Relaxed structures: Fm-3m Cu(100) on P4/nmm LaSF(101)

10 cells of Cu(100) on 2 of LaSF(101), with [021] along [10-1]; the film is strained by +1.2% and +0.5% in the plane and −1.2% along its normal. The learned potential PET-MAD placed the film on the substrate, for up to three pairs of terminations. DFT then relaxed up to 6 Å on each side of the interface, with the rest of the substrate held and the rest of the film rigid, and the same atoms of each slab alone.

The interface (Cu70F24La24S24), relaxed in r2SCAN+rVV10:
142
Lattice="0 8.023 0 -8.0772 0 0 0 0 46.08" pbc="T T F"
S -6.052 1.739 6.909
S -2.013 1.739 6.909
F -6.063 5.128 7.368
F -2.025 5.128 7.368
La -8.074 3.432 8.04
La -4.035 3.432 8.04
La -6.06 7.359 8.386
La -2.021 7.359 8.386
F -4.043 6.023 8.951
F -0.004 6.023 8.951
S -4.039 0.999 9.691
S -0.001 0.999 9.691
S -6.057 3.841 10.296
S -2.018 3.841 10.296
F -6.057 6.922 10.864
F -2.019 6.922 10.864
La -4.039 5.497 11.642
La 0 5.497 11.642
La -6.058 1.307 11.817
La -2.019 1.307 11.817
F -4.039 7.914 12.613
F 0 7.914 12.613
S -4.039 2.993 13.143
S 0 2.993 13.143
S -6.058 5.829 13.828
S -2.019 5.829 13.828
F -6.058 0.908 14.358
F -2.019 0.908 14.358
La -4.039 7.556 15.159
La 0 7.556 15.159
La -6.058 3.299 15.302
La -2.019 3.299 15.302
F -4.039 1.924 16.102
F 0 1.924 16.102
S -4.039 5.026 16.632
S 0 5.026 16.632
S -6.058 7.862 17.317
S -2.019 7.862 17.317
F -6.058 2.941 17.847
F -2.019 2.941 17.847
La -4.039 1.566 18.648
La 0 1.566 18.648
La -6.058 5.332 18.791
La -2.019 5.332 18.791
F -4.039 3.957 19.592
F 0 3.957 19.592
S -4.039 7.059 20.122
S 0 7.059 20.122
S -6.058 1.872 20.807
S -2.019 1.872 20.807
F -6.058 4.974 21.337
F -2.019 4.974 21.337
La -8.074 3.594 22.138
La -4.04 3.597 22.137
La -6.056 7.367 22.281
La -2.019 7.363 22.275
F -8.07 5.99 23.093
F -4.043 5.992 23.103
S -8.067 1.049 23.57
S -4.045 1.059 23.56
S -6.058 3.908 24.321
S -2.013 3.911 24.289
F -2.011 6.905 24.909
F -6.063 6.909 24.955
La -4.028 5.599 25.64
La -0.006 5.631 25.633
La -2.018 1.336 25.747
La -6.055 1.326 25.803
F -4.008 7.911 26.321
F -0.03 7.97 26.396
S -4.013 3.029 26.942
S -0.018 3.095 26.939
Cu -0.372 0.121 28.812
Cu -3.624 1.755 28.805
Cu -1.203 2.572 28.803
Cu -6.765 3.395 28.769
Cu -4.367 4.319 28.775
Cu -1.917 5.089 28.791
Cu -5.249 6.625 28.829
Cu -2.794 7.377 28.808
Cu -7.589 5.807 28.859
Cu -6.036 0.942 28.958
Cu -1.987 0.997 30.52
Cu -4.37 0.185 30.588
Cu -7.651 1.791 30.583
Cu -5.209 2.619 30.579
Cu -2.765 3.409 30.562
Cu -0.356 4.193 30.576
Cu -5.996 4.973 30.561
Cu -3.593 5.798 30.57
Cu -1.166 6.606 30.585
Cu -6.839 7.395 30.621
Cu -0.376 0.195 32.37
Cu -6.013 0.988 32.383
Cu -3.594 1.797 32.362
Cu -1.168 2.592 32.373
Cu -6.826 3.391 32.375
Cu -4.383 4.194 32.374
Cu -1.969 5.001 32.377
Cu -7.622 5.789 32.371
Cu -5.204 6.604 32.359
Cu -2.773 7.41 32.363
Cu -4.396 0.186 34.162
Cu -1.973 0.988 34.162
Cu -7.627 1.79 34.162
Cu -5.204 2.593 34.162
Cu -2.781 3.395 34.162
Cu -0.358 4.197 34.162
Cu -6.012 5 34.162
Cu -3.589 5.802 34.162
Cu -1.166 6.604 34.162
Cu -6.82 7.406 34.162
Cu -0.358 0.187 35.892
Cu -6.012 0.989 35.892
Cu -3.588 1.791 35.892
Cu -1.165 2.594 35.892
Cu -6.819 3.396 35.892
Cu -4.396 4.198 35.892
Cu -1.973 5 35.892
Cu -7.627 5.803 35.892
Cu -5.204 6.605 35.892
Cu -2.781 7.407 35.892
Cu -4.398 0.185 37.651
Cu -1.975 0.988 37.651
Cu -7.629 1.79 37.651
Cu -5.205 2.592 37.651
Cu -2.782 3.394 37.651
Cu -0.359 4.197 37.651
Cu -6.013 4.999 37.651
Cu -3.59 5.801 37.651
Cu -1.167 6.604 37.651
Cu -6.821 7.406 37.651
Cu -0.36 0.186 39.347
Cu -6.014 0.988 39.347
Cu -3.591 1.79 39.347
Cu -1.167 2.593 39.347
Cu -6.822 3.395 39.347
Cu -4.398 4.197 39.347
Cu -1.975 5 39.347
Cu -7.629 5.802 39.347
Cu -5.206 6.604 39.347
Cu -2.783 7.406 39.347

The strained slab of Fm-3m Cu(100) alone (Cu70), relaxed in r2SCAN+rVV10:
70
Lattice="0 8.023 0 -8.0772 0 0 0 0 24" pbc="T T F"
Cu -0.353 0.181 6.695
Cu -6.007 0.984 6.695
Cu -3.583 1.786 6.695
Cu -1.16 2.589 6.695
Cu -6.814 3.392 6.696
Cu -4.391 4.193 6.696
Cu -1.967 4.996 6.696
Cu -7.622 5.798 6.696
Cu -5.199 6.6 6.696
Cu -2.776 7.401 6.696
Cu -4.391 0.181 8.408
Cu -1.968 0.984 8.408
Cu -7.622 1.786 8.408
Cu -5.199 2.588 8.408
Cu -2.775 3.391 8.408
Cu -0.352 4.193 8.409
Cu -6.006 4.995 8.409
Cu -3.583 5.798 8.409
Cu -1.16 6.6 8.409
Cu -6.814 7.402 8.409
Cu -0.352 0.181 10.208
Cu -6.006 0.984 10.208
Cu -3.583 1.786 10.208
Cu -1.16 2.588 10.208
Cu -6.814 3.39 10.208
Cu -4.391 4.193 10.208
Cu -1.968 4.995 10.208
Cu -7.622 5.797 10.208
Cu -5.198 6.6 10.208
Cu -2.776 7.402 10.208
Cu -4.391 0.181 12.001
Cu -1.968 0.983 12.001
Cu -7.622 1.786 12.001
Cu -5.199 2.588 12.001
Cu -2.775 3.39 12.001
Cu -0.352 4.193 12.001
Cu -6.006 4.995 12.001
Cu -3.583 5.797 12.001
Cu -1.16 6.599 12.001
Cu -6.814 7.402 12.001
Cu -0.352 0.182 13.732
Cu -6.006 0.984 13.732
Cu -3.583 1.787 13.732
Cu -1.16 2.589 13.732
Cu -6.814 3.391 13.732
Cu -4.391 4.194 13.732
Cu -1.967 4.996 13.732
Cu -7.621 5.798 13.732
Cu -5.198 6.601 13.732
Cu -2.775 7.403 13.732
Cu -4.392 0.181 15.491
Cu -1.969 0.983 15.491
Cu -7.623 1.785 15.491
Cu -5.2 2.587 15.491
Cu -2.777 3.39 15.491
Cu -0.353 4.192 15.491
Cu -6.008 4.994 15.491
Cu -3.584 5.797 15.491
Cu -1.161 6.599 15.491
Cu -6.815 7.401 15.491
Cu -0.354 0.181 17.187
Cu -6.008 0.983 17.187
Cu -3.585 1.786 17.187
Cu -1.162 2.588 17.187
Cu -6.816 3.39 17.187
Cu -4.393 4.193 17.187
Cu -1.97 4.995 17.187
Cu -7.624 5.797 17.187
Cu -5.2 6.599 17.187
Cu -2.777 7.402 17.187
